Relaxed structures: ZnS0.6875Te0.3125/ZnSe0.625Te0.375 on ZnSe(001)

Each layer is strained to the substrate's lattice, and an alloy is one quasirandom cell.

Bulk ZnSe0.625Te0.375, strained in its (001) plane (ZnSe0.625Te0.375), relaxed in r2SCAN+rVV10:
{"group": "Pm", "cell": {"a": 7.986, "b": 7.986, "c": 11.99, "beta": 90.0}, "sites": [["Se", "1a", 0.2453, 0, 0.4334], ["Se", "1a", 0.2471, 0, 0.9422], ["Se", "1a", 0.7562, 0, 0.433], ["Se", "1b", 0.2427, 0.5, 0.432], ["Se", "2c", 0.0041, 0.2453, 0.1917], ["Se", "2c", 0.0052, 0.2462, 0.6831], ["Se", "2c", 0.496, 0.2454, 0.1927], ["Te", "1a", 0.7521, 0, 0.9413], ["Te", "1b", 0.2473, 0.5, 0.9423], ["Te", "1b", 0.7522, 0.5, 0.9425], ["Te", "1b", 0.7541, 0.5, 0.4332], ["Te", "2c", 0.4962, 0.2462, 0.6828], ["Zn", "1a", 0.0011, 0, 0.5592], ["Zn", "1a", 0.0114, 0, 0.0699], ["Zn", "1a", 0.4879, 0, 0.0683], ["Zn", "1a", 0.5011, 0, 0.5435], ["Zn", "1b", 0.0001, 0.5, 0.08], ["Zn", "1b", 0.0115, 0.5, 0.5671], ["Zn", "1b", 0.4852, 0.5, 0.5517], ["Zn", "1b", 0.4992, 0.5, 0.0781], ["Zn", "2c", 0.2394, 0.2378, 0.815], ["Zn", "2c", 0.248, 0.2487, 0.3145], ["Zn", "2c", 0.7519, 0.2379, 0.3061], ["Zn", "2c", 0.762, 0.2505, 0.8053]]}

A superlattice of the two layers (18 S, 17 Se, 13 Te and 48 Zn atoms), relaxed in r2SCAN:
96
Lattice="7.9861 0 0 0 7.9861 0 0 0 34.5546" pbc="T T T"
Zn 0.142 0.004 0.642
Zn 3.834 0.077 0.706
Zn 0.02 3.979 0.832
Zn 4.005 3.94 0.892
S 1.979 0.009 2.105
Te 5.996 0.004 2.127
S 1.996 3.986 2.163
S 6.009 3.984 2.181
Zn 1.98 1.972 3.435
Zn 2.014 6.014 3.436
Zn 5.999 2.121 3.607
Zn 5.981 5.86 3.605
S 0.055 1.994 4.799
S 3.936 1.99 4.787
S 0.058 6.006 4.786
S 3.941 5.993 4.838
Zn 0.152 4.005 6.018
Zn 0.021 0.008 6.123
Zn 3.841 3.963 6.073
Zn 3.972 0.032 6.15
S 6.017 0.056 7.449
S 1.974 0.029 7.47
S 1.969 3.958 7.465
Te 6.014 3.975 7.497
Zn 1.986 5.969 8.69
Zn 1.869 2.012 8.844
Zn 5.993 6.189 8.857
Zn 6.15 1.845 9.017
S 0.069 1.996 10.417
Te 3.952 1.986 10.418
Te 0.053 5.992 10.418
Te 3.94 5.975 10.412
Zn 0.194 0.149 11.874
Zn 0.021 3.854 11.949
Zn 3.782 7.972 12.027
Zn 4.013 3.974 12.097
Te 6.016 0.02 13.34
S 1.979 3.965 13.344
S 6.031 3.961 13.346
S 1.95 0.024 13.436
Zn 2.011 2.029 14.713
Zn 1.964 5.953 14.681
Zn 5.972 2.136 14.823
Zn 6.02 5.844 14.769
S 0.026 2.039 16.032
S 0.025 5.944 16.046
S 3.968 5.95 15.995
S 3.963 2.037 16.057
Zn 0 0.017 17.26
Zn 3.983 7.967 17.286
Zn 0.029 3.973 17.367
Zn 3.96 4.016 17.367
Se 1.98 0.01 18.716
Se 5.996 0.011 18.697
Se 1.987 3.978 18.827
Se 5.992 3.98 18.771
Zn 6.062 6.015 20.14
Zn 1.988 1.956 20.233
Zn 5.981 1.968 20.202
Zn 1.917 6.024 20.166
Se 3.992 1.923 21.665
Se 7.97 1.951 21.658
Te 3.996 6.024 21.714
Se 7.975 6.044 21.669
Zn 7.978 3.997 23.011
Zn 3.988 3.856 23.126
Zn 7.976 0.011 23.205
Zn 3.989 0.092 23.326
Se 1.955 0.041 24.721
Se 6.019 0.041 24.72
Te 1.956 3.955 24.714
Te 6.018 3.955 24.715
Zn 1.996 6.082 26.208
Zn 5.979 6.084 26.202
Zn 1.899 1.909 26.33
Zn 6.084 1.906 26.326
Te 3.995 1.958 27.875
Se 7.981 1.951 27.869
Te 3.993 6.02 27.871
Te 7.978 6.021 27.857
Zn 7.966 3.892 29.364
Zn 0.001 0.087 29.456
Zn 4.012 3.987 29.493
Zn 3.995 7.983 29.573
Se 1.955 3.952 30.834
Se 1.959 0.034 30.945
Se 6.031 3.954 30.897
Se 6.03 0.035 30.955
Zn 1.882 5.939 32.26
Zn 6.113 5.973 32.312
Zn 2 2.045 32.381
Zn 5.987 2.01 32.433
Se 0.026 2.043 33.848
Se 3.969 2.051 33.842
Se 0.031 5.94 33.845
Te 3.975 5.947 33.786
